Relaxed point defects in Ga2MgGeN4 (Pmn21)

Each is one defect in a periodic cell, named by the atoms that it adds and removes. Nearby atoms may have rearranged, and its site needn't be the most stable one. Unless it was free, the lattice is the bulk crystal's, which may come from another functional.

One N vacancy (Ga16Ge8Mg8N31, charge +3), loosely relaxed in r2SCAN+rVV10:
63
Lattice="6.4625 5.4955 -5.1685 6.4625 -5.4955 -5.1685 -6.4625 5.4955 -5.1685" pbc="T T T"
N 6.463 4.661 -13.453
Ga 4.833 3.734 -12.913
Ga 8.094 3.734 -12.913
N 6.464 1.036 -11.042
N 1.737 3.647 -10.972
N 4.749 3.655 -10.983
N 8.178 3.654 -10.984
N 1.723 9.158 -10.987
N 3.232 0.843 -10.864
N 9.697 0.843 -10.863
N 3.235 6.337 -10.873
Ga 1.618 1.821 -10.36
Mg 6.464 4.591 -10.368
Ga 1.633 7.336 -10.376
Ga 4.799 1.844 -10.319
Ga 8.129 1.844 -10.319
Ge 3.238 4.542 -10.347
N 3.243 -1.054 -8.477
N 9.683 -1.055 -8.477
N 3.259 4.477 -8.47
N -1.511 1.814 -8.409
N 1.513 1.814 -8.409
N 4.946 1.854 -8.394
N 7.98 1.853 -8.395
N -1.542 7.349 -8.416
N 1.544 7.35 -8.416
N 6.464 4.675 -8.3
N 6.463 -0.838 -8.233
Ga 4.84 -1.855 -7.768
Ga 8.086 -1.856 -7.767
Mg 3.268 0.855 -7.788
Mg 9.658 0.855 -7.788
Ge 6.463 0.988 -7.768
Ga 4.907 3.681 -7.752
Ga 8.02 3.681 -7.753
Mg 3.243 6.403 -7.765
Ge 0.001 0.953 -7.724
Ge 0.002 6.836 -7.654
Ga -1.951 3.444 -7.646
Ga 1.953 3.444 -7.646
N 6.464 -4.455 -5.877
N 0.001 1.04 -5.872
N 6.464 1.072 -5.883
N 4.727 -1.849 -5.805
N -1.711 3.657 -5.806
N 1.713 3.657 -5.806
N 4.742 3.663 -5.818
N 3.23 0.841 -5.705
Mg 6.463 -0.907 -5.607
Ga 4.847 -3.675 -5.191
Ge 3.227 -0.954 -5.18
Ga 4.831 1.84 -5.208
Ge -3.248 4.553 -5.166
Mg 0.001 4.579 -5.161
Ge 3.251 4.553 -5.166
Mg 6.464 4.596 -5.2
Ga -1.613 1.799 -5.144
Ga 1.616 1.8 -5.144
N 3.205 -1.019 -3.303
N -1.514 1.833 -3.22
N 1.516 1.833 -3.22
Mg 3.221 0.907 -2.596
Ge 0.001 0.965 -2.575

One N vacancy (Ga16Ge8Mg8N31, charge -3), loosely relaxed in r2SCAN+rVV10:
63
Lattice="6.4625 5.4955 -5.1685 6.4625 -5.4955 -5.1685 -6.4625 5.4955 -5.1685" pbc="T T T"
N 6.366 4.511 -13.428
Mg 3.323 6.413 -12.966
Ga 4.813 3.599 -12.895
Ga 8.032 3.69 -12.943
N 3.296 0.797 -10.977
N 6.466 1.07 -11.046
N 4.713 3.63 -10.954
N 1.712 3.681 -11.026
N 8.187 3.652 -10.984
N 1.706 9.156 -10.975
N 3.202 6.351 -10.901
N 9.722 0.878 -10.824
Mg 6.439 4.571 -10.387
Ga 4.807 1.81 -10.333
Ga 8.093 1.834 -10.326
Ge 3.206 4.548 -10.328
Mg 0.025 4.581 -10.339
Ga 1.615 7.327 -10.338
Mg 0.009 10.143 -10.314
Ga 1.643 1.809 -10.165
N 3.21 -0.996 -8.471
N 3.295 4.589 -8.466
N 9.707 -1.028 -8.435
N -1.368 1.818 -8.389
N 4.905 1.832 -8.38
N 7.983 1.824 -8.378
N -1.547 7.275 -8.416
N 1.517 7.332 -8.392
N 6.433 -0.819 -8.306
N 6.479 4.643 -8.301
N 0.037 4.655 -8.266
Mg 2.965 1.035 -7.862
Ga 4.83 -1.785 -7.754
Ga 8.061 -1.819 -7.777
Ge 0.303 0.908 -7.761
Ga 1.702 3.479 -7.781
Ga -1.546 3.632 -7.758
Ga 4.839 3.689 -7.765
Ga 8.074 3.664 -7.75
Ge -0.002 6.443 -7.756
Ge 6.437 0.963 -7.748
Mg 3.234 6.447 -7.733
N 6.456 -4.448 -5.941
N 6.45 1.041 -5.877
N 4.755 -1.812 -5.809
N -0.071 0.994 -5.788
N -1.723 3.643 -5.812
N 4.753 3.678 -5.811
N 3.21 0.856 -5.725
N 1.71 3.748 -5.722
Ga 4.907 -3.649 -5.151
Ge 3.23 -0.942 -5.184
Ga -1.646 1.814 -5.162
Ga 4.815 1.838 -5.192
Ga 1.561 1.864 -5.244
Ge -3.229 4.551 -5.182
Mg -0.019 4.615 -5.22
Ge 3.238 4.561 -5.133
N 3.249 -1.083 -3.309
N 1.503 1.852 -3.266
N -1.545 1.892 -3.217
Mg 3.198 0.877 -2.666
Ge -0.017 0.978 -2.62

One N vacancy (Ga16Ge8Mg8N31, charge +1), loosely relaxed in r2SCAN+rVV10:
63
Lattice="6.4625 5.4955 -5.1685 6.4625 -5.4955 -5.1685 -6.4625 5.4955 -5.1685" pbc="T T T"
N 6.491 4.684 -13.456
Ga 4.865 3.691 -12.925
Ga 8.071 3.656 -12.914
N 6.459 1.031 -11.047
N 1.704 3.662 -10.961
N 4.744 3.661 -10.982
N 8.173 3.651 -10.974
N 1.712 9.151 -10.984
N 9.69 0.834 -10.872
N 3.233 6.328 -10.864
N 3.216 0.852 -10.809
Ga 1.605 1.832 -10.433
Mg 6.463 4.605 -10.386
Ga 4.858 1.844 -10.331
Ga 8.083 1.826 -10.335
Ge 3.234 4.534 -10.339
Ga 1.62 7.324 -10.341
N 3.22 -1.033 -8.456
N 9.691 -1.041 -8.462
N 3.212 4.41 -8.463
N -1.481 1.849 -8.4
N 4.949 1.842 -8.391
N 7.983 1.838 -8.391
N -1.503 7.344 -8.39
N 1.517 7.328 -8.396
N 6.458 -0.84 -8.28
N -0.013 4.646 -8.294
N 6.454 4.659 -8.294
Ga 4.848 -1.831 -7.753
Ga 8.064 -1.822 -7.761
Mg 3.262 0.888 -7.784
Mg 9.714 0.904 -7.784
Ge 0.077 1.018 -7.783
Ga -1.629 3.671 -7.756
Ga 8.066 3.668 -7.76
Mg 3.229 6.393 -7.788
Ge 6.469 0.96 -7.745
Ga 1.583 3.714 -7.734
Ga 4.865 3.662 -7.744
Ge 0.004 6.462 -7.748
N 6.447 -4.46 -5.878
N 6.46 1.043 -5.877
N 0.017 1.059 -5.897
N 4.735 -1.838 -5.813
N 1.714 3.645 -5.813
N -1.728 3.667 -5.813
N 4.745 3.657 -5.806
N 3.221 0.845 -5.718
Ga 4.823 -3.661 -5.173
Ge 3.221 -0.959 -5.17
Mg 6.441 -0.894 -5.208
Ga -1.621 1.835 -5.185
Ga 4.839 1.831 -5.17
Ge -3.244 4.52 -5.155
Ge 3.237 4.536 -5.165
Mg -0.01 4.589 -5.191
Mg 6.462 4.585 -5.196
Ga 1.625 1.826 -5.146
N 3.224 -1.022 -3.296
N -1.522 1.839 -3.236
N 1.518 1.84 -3.208
Mg 3.238 0.914 -2.598
Ge -0.007 0.959 -2.595

One N vacancy (Ga16Ge8Mg8N31, charge -1), loosely relaxed in r2SCAN+rVV10:
63
Lattice="6.4625 5.4955 -5.1685 6.4625 -5.4955 -5.1685 -6.4625 5.4955 -5.1685" pbc="T T T"
N 6.391 4.531 -13.444
Ga 4.807 3.611 -12.938
Ga 8.032 3.654 -12.921
N 1.73 3.793 -11.074
N 6.457 1.042 -11.049
N 4.731 3.642 -10.989
N 8.176 3.648 -10.967
N 1.707 9.159 -10.964
N 3.234 6.39 -10.9
N 9.707 0.842 -10.846
N 3.19 0.866 -10.821
Ge 3.255 4.6 -10.369
Ga 4.821 1.823 -10.33
Ga 8.087 1.824 -10.333
Mg 6.444 4.56 -10.33
Ga 1.612 7.327 -10.347
Ga 1.655 2.037 -10.207
N 9.683 -1.046 -8.525
N 3.3 4.56 -8.496
N 3.202 -1.03 -8.449
N -1.389 1.8 -8.355
N 4.9 1.839 -8.382
N 7.974 1.834 -8.388
N -1.549 7.27 -8.4
N 1.511 7.316 -8.4
N 6.435 -0.821 -8.344
N 0.006 4.644 -8.295
N 6.483 4.674 -8.241
Ga 1.664 3.575 -7.993
Ga 8.059 -1.79 -7.807
Mg 3.07 0.937 -7.81
Mg 9.755 0.901 -7.819
Ge 6.438 0.964 -7.764
Ga -1.579 3.623 -7.751
Ga 4.86 3.685 -7.764
Ge -0.003 6.44 -7.758
Mg 3.235 6.44 -7.751
Ga 4.841 -1.797 -7.744
Ge 0.201 0.847 -7.658
Ga 8.078 3.66 -7.734
N 6.446 1.049 -5.892
N 1.731 3.596 -5.949
N 6.531 -4.399 -5.824
N 4.746 -1.835 -5.796
N -0.067 0.989 -5.75
N -1.732 3.675 -5.802
N 4.76 3.656 -5.824
N 3.213 0.836 -5.715
Mg 0.022 4.569 -5.275
Ge 3.227 -0.96 -5.161
Mg 6.458 -0.884 -5.205
Ga 1.58 1.803 -5.178
Ga 4.819 1.822 -5.181
Ge -3.246 4.549 -5.152
Ge 3.22 4.508 -5.226
Mg 6.463 4.624 -5.17
Ga 4.884 -3.666 -5.12
Ga -1.636 1.846 -5.13
N 3.243 -1.06 -3.283
N -1.514 1.872 -3.175
N 1.52 1.863 -3.228
Mg 3.198 0.888 -2.58
Ge 0.019 0.995 -2.543

One N vacancy (Ga16Ge8Mg8N31, charge +2, atomic moments summing to 0.6 μB), loosely relaxed in r2SCAN+rVV10:
63
Lattice="6.4625 5.4955 -5.1685 6.4625 -5.4955 -5.1685 -6.4625 5.4955 -5.1685" pbc="T T T"
N 6.463 4.662 -13.461
Ga 4.858 3.689 -12.918
Ga 8.069 3.689 -12.918
N 6.464 1.03 -11.049
N 1.731 3.657 -10.967
N 4.752 3.653 -10.983
N 8.176 3.652 -10.983
N 1.723 9.155 -10.985
N 3.229 0.842 -10.864
N 9.699 0.843 -10.864
N 3.239 6.339 -10.878
Ga 1.621 1.827 -10.357
Mg 6.464 4.59 -10.369
Ga 1.634 7.333 -10.356
Ga 4.822 1.834 -10.337
Ga 8.105 1.833 -10.337
Ge 3.245 4.543 -10.35
N 3.229 -1.052 -8.468
N 9.697 -1.052 -8.468
N 3.255 4.478 -8.472
N -1.502 1.838 -8.405
N 1.504 1.838 -8.405
N 4.947 1.848 -8.4
N 7.979 1.847 -8.401
N -1.525 7.337 -8.408
N 1.527 7.337 -8.409
N 6.463 4.672 -8.295
N 6.463 -0.836 -8.241
Ga 4.844 -1.839 -7.759
Ga 8.083 -1.838 -7.759
Mg 3.251 0.88 -7.79
Mg 9.676 0.88 -7.79
Ge 6.463 0.981 -7.761
Ga 4.889 3.672 -7.752
Ga 8.037 3.672 -7.753
Mg 3.24 6.411 -7.773
Ge 0.001 0.952 -7.732
Ga -1.832 3.539 -7.68
Ga 1.834 3.539 -7.681
Ge 0.001 6.566 -7.728
N 6.464 -4.451 -5.878
N 0.002 1.041 -5.874
N 6.464 1.07 -5.881
N 4.734 -1.839 -5.799
N -1.709 3.664 -5.802
N 1.712 3.664 -5.802
N 4.741 3.66 -5.816
N 3.227 0.843 -5.709
Mg 6.463 -0.894 -5.454
Ga 4.844 -3.669 -5.188
Ge 3.221 -0.953 -5.181
Ga -1.615 1.812 -5.155
Ga 1.618 1.813 -5.154
Ga 4.831 1.838 -5.188
Ge -3.247 4.55 -5.162
Ge 3.249 4.55 -5.162
Mg 0.001 4.59 -5.156
Mg 6.464 4.594 -5.206
N 3.209 -1.017 -3.303
N -1.512 1.843 -3.223
N 1.514 1.843 -3.223
Mg 3.224 0.916 -2.605
Ge 0.001 0.968 -2.579

One N vacancy (Ga16Ge8Mg8N31, charge -2, atomic moments summing to 0.6 μB), loosely relaxed in r2SCAN+rVV10:
63
Lattice="6.4625 5.4955 -5.1685 6.4625 -5.4955 -5.1685 -6.4625 5.4955 -5.1685" pbc="T T T"
N 6.376 4.519 -13.437
Mg 3.307 6.406 -12.976
Ga 4.809 3.605 -12.916
Ga 8.032 3.674 -12.934
N 6.463 1.056 -11.048
N 4.722 3.636 -10.97
N 1.721 3.73 -11.046
N 8.181 3.651 -10.977
N 1.708 9.157 -10.971
N 3.244 0.831 -10.904
N 3.219 6.368 -10.9
N 9.715 0.861 -10.834
Mg 6.441 4.568 -10.36
Ga 4.816 1.816 -10.332
Ga 8.09 1.831 -10.329
Ge 3.229 4.571 -10.347
Ga 1.614 7.326 -10.343
Mg 0.004 10.128 -10.329
Ga 1.65 1.92 -10.181
N 3.205 -1.009 -8.461
N 9.694 -1.036 -8.475
N 3.296 4.576 -8.479
N -1.379 1.807 -8.372
N 4.901 1.835 -8.381
N 7.977 1.83 -8.383
N -1.547 7.272 -8.409
N 1.515 7.325 -8.396
N 6.435 -0.819 -8.323
N 0.026 4.648 -8.279
N 6.48 4.658 -8.273
Ga 1.687 3.526 -7.881
Ga 4.835 -1.79 -7.75
Ga 8.06 -1.805 -7.787
Mg 3.003 0.994 -7.844
Ge 6.436 0.965 -7.755
Ga -1.56 3.625 -7.756
Ga 4.848 3.687 -7.765
Ge -0.002 6.44 -7.758
Ge 0.251 0.873 -7.713
Ga 8.076 3.663 -7.744
Mg 3.235 6.445 -7.741
N 6.492 -4.425 -5.884
N 6.448 1.043 -5.883
N 4.751 -1.822 -5.804
N -0.066 0.994 -5.777
N -1.726 3.659 -5.808
N 1.722 3.675 -5.826
N 4.756 3.668 -5.818
N 3.209 0.847 -5.725
Ge 3.229 -0.95 -5.175
Mg 6.475 -0.902 -5.186
Ga 1.571 1.832 -5.204
Ga 4.816 1.83 -5.188
Ge 3.23 4.536 -5.174
Ge -3.236 4.55 -5.168
Mg 0.003 4.594 -5.244
Ga 4.896 -3.658 -5.135
Ga -1.64 1.83 -5.148
N 3.248 -1.072 -3.298
N -1.529 1.883 -3.198
N 1.512 1.857 -3.245
Mg 3.199 0.881 -2.624
Ge 0 0.986 -2.581

One Mg vacancy (Ga16Ge8Mg7N32, charge -2), relaxed in r2SCAN+rVV10:
63
Lattice="6.4625 5.4955 -5.1685 6.4625 -5.4955 -5.1685 -6.4625 5.4955 -5.1685" pbc="T T T"
N 6.465 4.651 -13.457
Ga 4.85 3.66 -12.916
Ga 8.081 3.66 -12.916
N 6.466 1.076 -11.045
N 1.775 3.615 -11.004
N 4.767 3.672 -10.973
N 8.164 3.672 -10.973
N 1.731 9.147 -10.969
N 3.237 0.831 -10.867
N 9.695 0.831 -10.867
N 3.24 6.33 -10.871
Mg 6.466 4.596 -10.353
Ga 4.841 1.84 -10.342
Ga 8.09 1.84 -10.342
Ga 1.607 1.862 -10.345
Ge 3.206 4.523 -10.346
Ga 1.604 7.283 -10.346
N 3.241 -1.043 -8.459
N 9.69 -1.042 -8.458
N 3.239 4.457 -8.465
N -1.514 1.828 -8.393
N 1.52 1.827 -8.393
N 4.946 1.835 -8.404
N 7.985 1.835 -8.403
N -1.513 7.332 -8.394
N 1.519 7.332 -8.394
N 6.465 -0.831 -8.35
N 6.465 4.646 -8.274
N 0.004 4.648 -8.125
Mg 3.237 0.899 -7.785
Mg 9.693 0.899 -7.785
Ge 0.003 0.958 -7.754
Ga -1.586 3.677 -7.788
Ga 1.593 3.676 -7.788
Ge 0.003 6.434 -7.761
Mg 3.237 6.401 -7.779
Ga 4.889 -1.813 -7.715
Ga 8.041 -1.812 -7.715
Ge 6.465 0.947 -7.732
Ga 4.849 3.651 -7.742
Ga 8.081 3.651 -7.743
N 6.466 -4.482 -5.874
N 0.004 1.036 -5.878
N 6.466 1.153 -5.923
N 4.693 -1.88 -5.836
N -1.727 3.638 -5.815
N 1.734 3.638 -5.816
N 4.737 3.652 -5.8
N 3.23 0.833 -5.703
Mg 0.003 4.599 -5.276
Ga 4.861 -3.633 -5.176
Ge 3.263 -0.974 -5.177
Ga -1.625 1.829 -5.167
Ga 1.632 1.829 -5.167
Ga 4.865 1.787 -5.177
Ge -3.222 4.529 -5.161
Ge 3.228 4.529 -5.161
Mg 6.465 4.567 -5.203
N 3.229 -1.038 -3.296
N -1.505 1.837 -3.225
N 1.512 1.837 -3.225
Mg 3.231 0.905 -2.611
Ge 0.003 0.956 -2.576

One Mg vacancy (Ga16Ge8Mg7N32, charge -1, atomic moments summing to 0.7 μB), relaxed in r2SCAN+rVV10:
63
Lattice="6.4625 5.4955 -5.1685 6.4625 -5.4955 -5.1685 -6.4625 5.4955 -5.1685" pbc="T T T"
N 6.465 4.651 -13.449
Ga 4.849 3.659 -12.927
Ga 8.082 3.66 -12.925
N 6.465 1.087 -11.047
N 1.817 3.582 -11.037
N 4.739 3.665 -10.978
N 8.191 3.666 -10.978
N 1.728 9.149 -10.969
N 3.234 0.834 -10.865
N 9.696 0.833 -10.864
N 3.233 6.337 -10.869
Mg 6.465 4.592 -10.359
Ga 1.604 1.822 -10.327
Ga 4.84 1.833 -10.335
Ga 8.091 1.835 -10.335
Ge 3.22 4.555 -10.319
Ga 1.596 7.291 -10.342
N 3.24 -1.037 -8.46
N 9.69 -1.037 -8.459
N 3.234 4.461 -8.456
N -1.513 1.831 -8.389
N 1.518 1.831 -8.389
N 4.945 1.837 -8.401
N 7.985 1.837 -8.401
N -1.514 7.333 -8.394
N 1.52 7.334 -8.394
N 6.465 -0.826 -8.349
N 6.465 4.648 -8.282
N 0.004 4.648 -8.131
Ga 4.891 -1.81 -7.763
Ga 8.038 -1.81 -7.768
Mg 3.238 0.904 -7.781
Mg 9.692 0.904 -7.782
Ga -1.583 3.678 -7.776
Ga 1.589 3.678 -7.774
Ge 0.003 6.438 -7.764
Mg 3.234 6.407 -7.774
Ge 0.002 0.957 -7.746
Ge 6.465 0.956 -7.729
Ga 4.853 3.652 -7.74
Ga 8.078 3.652 -7.741
N 6.465 -4.484 -5.874
N 4.66 -1.911 -5.865
N 0.003 1.034 -5.874
N 6.466 1.132 -5.917
N -1.728 3.642 -5.81
N 1.734 3.64 -5.808
N 4.74 3.653 -5.8
N 3.236 0.839 -5.7
Mg 0.003 4.609 -5.288
Ga 4.863 -3.67 -5.161
Ge 3.253 -0.945 -5.154
Ga -1.623 1.832 -5.167
Ga 1.631 1.83 -5.167
Ga 4.872 1.793 -5.173
Ge -3.226 4.528 -5.164
Ge 3.232 4.528 -5.164
Mg 6.465 4.562 -5.198
N 3.234 -1.035 -3.288
N -1.506 1.837 -3.224
N 1.512 1.837 -3.223
Mg 3.234 0.91 -2.607
Ge 0.002 0.952 -2.579

One Ga vacancy (Ga15Ge8Mg8N32, charge -3), relaxed in r2SCAN+rVV10:
63
Lattice="6.4625 5.4955 -5.1685 6.4625 -5.4955 -5.1685 -6.4625 5.4955 -5.1685" pbc="T T T"
N 6.458 4.652 -13.444
Ga 4.852 3.67 -12.92
Ga 8.069 3.674 -12.932
N 6.49 1.064 -11.046
N 4.749 3.651 -10.978
N 8.183 3.662 -10.98
N 1.692 3.822 -11.037
N 1.735 9.137 -10.977
N 3.388 0.749 -10.911
N 9.666 0.852 -10.871
N 3.259 6.35 -10.852
Ge 3.19 4.508 -10.359
Mg 6.453 4.579 -10.369
Mg 0.046 10.147 -10.361
Ga 4.806 1.809 -10.346
Ga 8.092 1.835 -10.329
Ga 1.636 7.308 -10.347
N 3.233 -1.064 -8.466
N 9.705 -1.038 -8.478
N 3.24 4.47 -8.467
N -1.538 1.834 -8.394
N 7.982 1.833 -8.379
N 4.964 1.852 -8.387
N -1.528 7.336 -8.4
N 1.506 7.332 -8.396
N 6.443 -0.832 -8.318
N 6.476 4.649 -8.308
N -0.015 4.668 -8.273
N 1.519 1.839 -8.234
Mg 3.203 0.916 -7.886
Ga 4.856 -1.834 -7.755
Mg 9.695 0.885 -7.758
Ge 0.027 0.988 -7.761
Ga 1.611 3.63 -7.791
Ga 4.863 3.682 -7.756
Mg 3.238 6.401 -7.784
Ga 8.072 -1.843 -7.713
Ge 6.457 0.95 -7.742
Ga -1.617 3.659 -7.75
Ga 8.068 3.673 -7.747
Mg -3.277 6.429 -7.712
Ge -0.013 6.46 -7.744
N 6.339 -4.52 -5.914
N -0.019 0.997 -5.861
N 6.451 1.039 -5.869
N 4.734 -1.828 -5.808
N -1.687 3.604 -5.816
N 1.718 3.687 -5.806
N 4.758 3.659 -5.806
N 3.239 0.842 -5.732
Ga 4.872 -3.679 -5.184
Ge 3.233 -0.941 -5.171
Mg 6.477 -0.949 -5.186
Ga -1.606 1.809 -5.16
Ga 1.607 1.834 -5.219
Ga 4.829 1.832 -5.177
Ge -3.192 4.549 -5.186
Ge 3.236 4.547 -5.173
Mg -0.007 4.604 -5.223
N 3.224 -1.025 -3.299
N 1.495 1.845 -3.264
N -1.523 1.849 -3.235
Ge -0.009 0.97 -2.532

One Ga vacancy (Ga15Ge8Mg8N32, charge -2, atomic moments summing to 0.7 μB), loosely relaxed in r2SCAN+rVV10:
63
Lattice="6.4625 5.4955 -5.1685 6.4625 -5.4955 -5.1685 -6.4625 5.4955 -5.1685" pbc="T T T"
N 6.461 4.658 -13.446
Ga 4.86 3.67 -12.926
Ga 8.07 3.675 -12.931
N 1.686 3.869 -11.062
N 6.495 1.056 -11.042
N 4.747 3.638 -10.977
N 8.179 3.658 -10.981
N 1.73 9.138 -10.979
N 3.392 0.757 -10.917
N 9.674 0.848 -10.864
N 3.23 6.318 -10.866
Mg 6.459 4.576 -10.371
Mg 0.058 10.167 -10.359
Ga 4.82 1.793 -10.339
Ga 8.094 1.833 -10.329
Ge 3.246 4.512 -10.319
Ga 1.625 7.318 -10.339
N 3.231 -1.058 -8.469
N 9.702 -1.038 -8.467
N 3.24 4.462 -8.452
N -1.533 1.837 -8.397
N 4.969 1.848 -8.382
N 7.981 1.832 -8.379
N -1.524 7.339 -8.398
N 1.511 7.331 -8.393
N 6.448 -0.84 -8.308
N -0.015 4.667 -8.264
N 6.471 4.654 -8.305
N 1.522 1.857 -8.243
Mg 3.206 0.918 -7.887
Ga 8.065 -1.858 -7.787
Ga 4.845 -1.838 -7.76
Mg 9.698 0.894 -7.775
Ge 0.026 0.991 -7.768
Ga 1.602 3.639 -7.76
Mg 3.236 6.402 -7.772
Ge 6.462 0.949 -7.74
Ga -1.624 3.659 -7.748
Ga 4.873 3.673 -7.743
Ga 8.068 3.673 -7.75
Mg -3.264 6.415 -7.721
Ge -0.011 6.463 -7.738
N 6.363 -4.477 -5.918
N -0.021 0.998 -5.867
N 6.459 1.018 -5.865
N 4.722 -1.834 -5.816
N -1.708 3.595 -5.814
N 1.719 3.687 -5.788
N 4.772 3.666 -5.796
N 3.24 0.843 -5.734
Ga 4.862 -3.673 -5.183
Ge 3.224 -0.942 -5.174
Mg 6.425 -0.946 -5.157
Ga -1.614 1.8 -5.169
Ga 1.611 1.827 -5.226
Ga 4.833 1.83 -5.174
Ge 3.242 4.546 -5.168
Ge -3.204 4.553 -5.186
Mg -0.018 4.598 -5.222
N 3.221 -1.029 -3.303
N 1.501 1.833 -3.264
N -1.528 1.842 -3.246
Ge -0.013 0.97 -2.547

One Ge vacancy (Ga16Ge7Mg8N32, charge -4), relaxed in r2SCAN+rVV10:
63
Lattice="6.4625 5.4955 -5.1685 6.4625 -5.4955 -5.1685 -6.4625 5.4955 -5.1685" pbc="T T T"
N 6.464 4.46 -13.472
Ga 4.904 3.672 -12.936
Ga 8.023 3.672 -12.936
Mg 3.314 6.393 -12.947
N 6.465 1.054 -11.032
N 4.711 3.626 -10.968
N 8.219 3.625 -10.969
N 1.707 3.705 -10.999
N 1.705 9.153 -10.986
N 3.232 0.822 -10.894
N 9.698 0.823 -10.895
N 3.225 6.346 -10.869
Mg 6.465 4.612 -10.498
Ga 1.599 1.847 -10.283
Ga 4.809 1.816 -10.322
Ga 8.121 1.816 -10.322
Ge 3.229 4.549 -10.32
Mg 0.002 4.586 -10.324
Ga 1.628 7.331 -10.325
Mg 0.002 10.155 -10.267
N 3.227 -1.05 -8.469
N 9.702 -1.049 -8.47
N -1.671 1.932 -8.464
N 1.676 1.933 -8.463
N 3.27 4.522 -8.454
N 4.945 1.814 -8.375
N 7.985 1.815 -8.376
N -1.54 7.278 -8.388
N 1.544 7.279 -8.388
N 6.465 -0.83 -8.316
N 6.465 4.626 -8.314
N 0.002 4.672 -8.257
Ga 4.849 -1.815 -7.757
Ga 8.081 -1.815 -7.757
Mg 3.153 0.897 -7.779
Ga -1.609 3.613 -7.778
Ga 1.614 3.613 -7.777
Ga 4.855 3.666 -7.767
Ga 8.074 3.666 -7.767
Mg 3.256 6.417 -7.772
Ge 6.465 0.954 -7.745
Ge 0.002 6.458 -7.747
N 6.465 -4.444 -5.937
N 6.465 1.033 -5.87
N 4.76 -1.791 -5.83
N -1.727 3.676 -5.812
N 1.732 3.676 -5.812
N 4.762 3.658 -5.818
N 3.243 0.85 -5.7
N 0.002 1.016 -5.659
Ge 3.238 -0.947 -5.151
Ga -1.565 1.816 -5.212
Ga 1.57 1.816 -5.212
Ga 4.839 1.835 -5.156
Ge -3.237 4.535 -5.172
Ge 3.242 4.536 -5.172
Mg 0.002 4.577 -5.238
Ga 4.869 -3.648 -5.115
N 3.197 -0.973 -3.285
N -1.535 1.874 -3.208
N 1.539 1.874 -3.208
Ge 0.002 0.965 -2.653
Mg 3.211 0.922 -2.603

One Ge vacancy (Ga16Ge7Mg8N32, charge -3, atomic moments summing to 0.7 μB), loosely relaxed in r2SCAN+rVV10:
63
Lattice="6.4625 5.4955 -5.1685 6.4625 -5.4955 -5.1685 -6.4625 5.4955 -5.1685" pbc="T T T"
N 6.464 4.466 -13.469
Ga 4.917 3.665 -12.943
Ga 8.011 3.665 -12.943
Mg 3.335 6.382 -12.937
N 6.465 1.043 -11.035
N 4.717 3.625 -10.973
N 8.214 3.625 -10.974
N 1.708 3.702 -10.991
N 1.71 9.151 -10.989
N 3.224 0.83 -10.874
N 9.705 0.829 -10.877
N 3.239 6.343 -10.866
Mg 6.466 4.634 -10.531
Ga 1.587 1.847 -10.334
Ga 4.819 1.818 -10.328
Ga 8.111 1.819 -10.329
Ge 3.238 4.545 -10.328
Ga 1.635 7.327 -10.327
Mg 0.002 10.127 -10.259
N 3.22 -1.048 -8.466
N 9.709 -1.047 -8.465
N -1.633 1.965 -8.487
N 1.633 1.963 -8.482
N 3.257 4.486 -8.455
N 4.928 1.811 -8.377
N 7.999 1.811 -8.378
N -1.545 7.269 -8.388
N 1.55 7.269 -8.389
N 6.465 -0.832 -8.303
N 6.464 4.629 -8.327
N 0.002 4.678 -8.269
Ga 4.844 -1.814 -7.757
Ga 8.086 -1.813 -7.755
Mg 3.132 0.884 -7.765
Ga -1.595 3.658 -7.757
Ga 1.597 3.658 -7.754
Ga 4.866 3.664 -7.766
Ga 8.063 3.664 -7.767
Mg 3.252 6.398 -7.768
Ge 6.464 0.956 -7.746
Ge 0.003 6.466 -7.749
N 6.464 -4.464 -5.933
N 6.465 1.042 -5.874
N 4.76 -1.793 -5.825
N -1.726 3.676 -5.806
N 1.731 3.676 -5.805
N 4.758 3.656 -5.819
N 3.231 0.848 -5.695
N 0.006 1.045 -5.674
Ga 4.877 -3.648 -5.167
Ge 3.23 -0.95 -5.16
Mg 6.464 -0.894 -5.169
Ga -1.56 1.819 -5.19
Ga 1.568 1.82 -5.186
Ga 4.834 1.832 -5.157
Ge -3.24 4.532 -5.165
Ge 3.245 4.533 -5.165
Mg 0.002 4.577 -5.217
N 3.208 -1.006 -3.287
N -1.538 1.867 -3.19
N 1.544 1.868 -3.186
Ge 0.003 0.959 -2.654
Mg 3.215 0.904 -2.596
